Relaxed structures from a DFT study of Hf in place of Ti at the 180° domain wall on (100) in tetragonal PbTiO3

They can include metastable forms and reference structures, such as a clean host or a free molecule. Learned potentials proposed many of the starting structures, and made any amorphous part.

The defect with the wall at one place (HfO108Pb36Ti35), relaxed in r2SCAN+rVV10:
180
Lattice="8.2658 0 0 0 7.8106 0 0.0004 0.0001 35.1343" pbc="T T T"
Pb 4.104 0.195 0.003
Pb 8.239 0.194 0.001
O 2.04 1.867 0.002
O 6.173 1.869 0.002
Pb 4.105 4.1 0.002
Pb 8.238 4.099 0.002
O 2.04 5.774 0.002
O 6.173 5.773 0.002
O 0.076 1.922 1.919
O 4.21 1.922 1.918
Ti 1.889 2.009 1.942
Ti 6.022 2.008 1.941
O 0.077 5.828 1.918
O 4.21 5.828 1.918
Ti 1.889 5.914 1.941
Ti 6.022 5.914 1.941
O 2.148 3.881 1.961
O 6.281 3.881 1.962
O 2.148 7.786 1.961
O 6.281 7.787 1.961
Pb 3.773 0.031 3.896
Pb 7.906 0.03 3.896
O 2.19 1.928 3.897
O 6.322 1.927 3.898
Pb 3.773 3.935 3.896
Pb 7.906 3.936 3.896
O 2.19 5.832 3.897
O 6.323 5.833 3.898
O 0.095 1.938 5.839
O 4.229 1.938 5.839
Ti 1.867 1.952 5.843
Ti 6.001 1.951 5.841
O 2.189 3.893 5.845
O 6.323 3.893 5.845
O 0.096 5.843 5.839
O 4.229 5.843 5.838
Ti 1.868 5.857 5.84
Ti 6 5.857 5.842
O 2.189 7.798 5.844
O 6.323 7.798 5.846
O 2.191 1.939 7.791
O 6.324 1.939 7.793
Pb 3.773 3.898 7.791
Pb 7.906 3.901 7.792
O 2.193 5.845 7.789
O 6.325 5.844 7.792
Pb 3.773 7.808 7.792
Pb 7.906 7.805 7.792
O 0.094 1.941 9.743
Ti 1.865 1.944 9.744
O 4.232 1.941 9.739
Ti 6.002 1.944 9.739
O 2.188 3.894 9.736
O 6.324 3.893 9.743
O 0.096 5.846 9.738
Ti 1.868 5.849 9.734
O 4.231 5.846 9.738
Ti 6.001 5.849 9.74
O 2.188 7.8 9.737
O 6.324 7.799 9.743
O 2.188 1.942 11.688
O 6.323 1.94 11.696
Pb 3.77 3.894 11.684
Pb 7.909 3.903 11.688
O 2.192 5.846 11.676
O 6.332 5.846 11.69
Pb 3.77 7.805 11.685
Pb 7.909 7.796 11.688
O 0.085 1.94 13.648
Ti 1.853 1.944 13.648
Ti 6.017 1.944 13.636
O 2.194 3.889 13.623
O 0.092 5.846 13.639
Ti 1.865 5.848 13.623
O 4.235 5.847 13.614
Ti 6.001 5.849 13.641
O 2.194 7.806 13.623
O 4.24 1.941 13.655
O 6.321 3.893 13.652
O 6.322 7.8 13.652
O 2.217 5.846 15.528
Pb 3.805 0.035 15.555
O 2.193 1.941 15.591
O 6.317 1.937 15.608
Pb 3.805 3.859 15.556
Pb 7.876 3.907 15.617
O 6.29 5.845 15.598
Pb 7.876 7.803 15.612
O 2.234 0.06 17.571
O 0.089 1.94 17.576
Ti 1.866 1.948 17.574
O 4.237 1.935 17.579
Ti 6 1.952 17.574
O 2.24 3.827 17.568
O 6.295 3.886 17.57
O 4.219 5.845 17.576
O 8.224 5.835 17.58
Hf 1.92 5.853 17.572
Ti 6.02 5.859 17.574
O 6.302 7.802 17.571
Pb 7.875 0.028 19.527
O 6.314 1.925 19.532
Pb 7.874 3.944 19.523
O 6.282 5.831 19.543
Pb 3.814 0.081 19.582
O 2.19 1.932 19.551
Pb 3.812 3.9 19.59
O 2.218 5.823 19.614
O 0.064 1.926 21.527
O 4.221 1.915 21.515
Ti 1.873 2.011 21.498
Ti 6.043 2.007 21.519
O 2.159 3.875 21.515
O 6.273 3.88 21.473
O 0.073 5.824 21.529
Ti 1.887 5.919 21.52
Ti 6.027 5.914 21.512
O 2.15 7.793 21.508
O 6.281 7.787 21.474
O 4.216 5.83 21.565
Pb 4.094 0.198 23.445
O 6.169 1.873 23.445
Pb 8.263 0.191 23.465
O 2.034 1.864 23.454
Pb 4.1 4.103 23.451
Pb 8.249 4.107 23.456
O 2.031 5.774 23.466
O 6.187 5.769 23.451
O 4.003 1.921 25.371
O 8.134 1.92 25.367
Ti 2.191 2.01 25.391
Ti 6.322 2.01 25.392
O 1.931 3.881 25.416
O 6.066 3.879 25.415
O 4.006 5.827 25.368
O 8.137 5.828 25.376
Ti 2.193 5.914 25.399
Ti 6.323 5.916 25.39
O 1.928 7.787 25.414
O 6.066 7.786 25.41
Pb 0.306 0.036 27.349
Pb 4.442 0.036 27.346
O 1.888 1.925 27.349
O 6.024 1.924 27.348
Pb 0.305 3.941 27.348
Pb 4.442 3.941 27.346
O 6.022 5.831 27.349
O 1.891 5.831 27.352
O 3.985 1.934 29.293
O 8.117 1.934 29.296
Ti 2.212 1.961 29.293
Ti 6.344 1.96 29.295
O 1.889 3.891 29.295
O 6.023 3.891 29.294
O 3.985 5.839 29.297
O 8.117 5.84 29.295
Ti 2.212 5.866 29.297
Ti 6.344 5.866 29.294
O 1.889 7.796 29.297
O 6.023 7.797 29.294
Pb 0.307 0.036 31.242
Pb 4.439 0.036 31.242
O 1.89 1.926 31.241
O 6.023 1.925 31.24
Pb 0.306 3.94 31.242
Pb 4.44 3.941 31.242
O 1.889 5.83 31.241
O 6.023 5.83 31.24
O 4.003 1.922 33.219
O 8.136 1.922 33.219
Ti 2.19 2.01 33.196
Ti 6.323 2.009 33.196
O 1.931 3.881 33.178
O 6.064 3.881 33.176
O 4.003 5.827 33.219
O 8.136 5.827 33.22
Ti 2.19 5.915 33.196
Ti 6.323 5.915 33.196
O 1.932 7.786 33.177
O 6.064 7.786 33.177
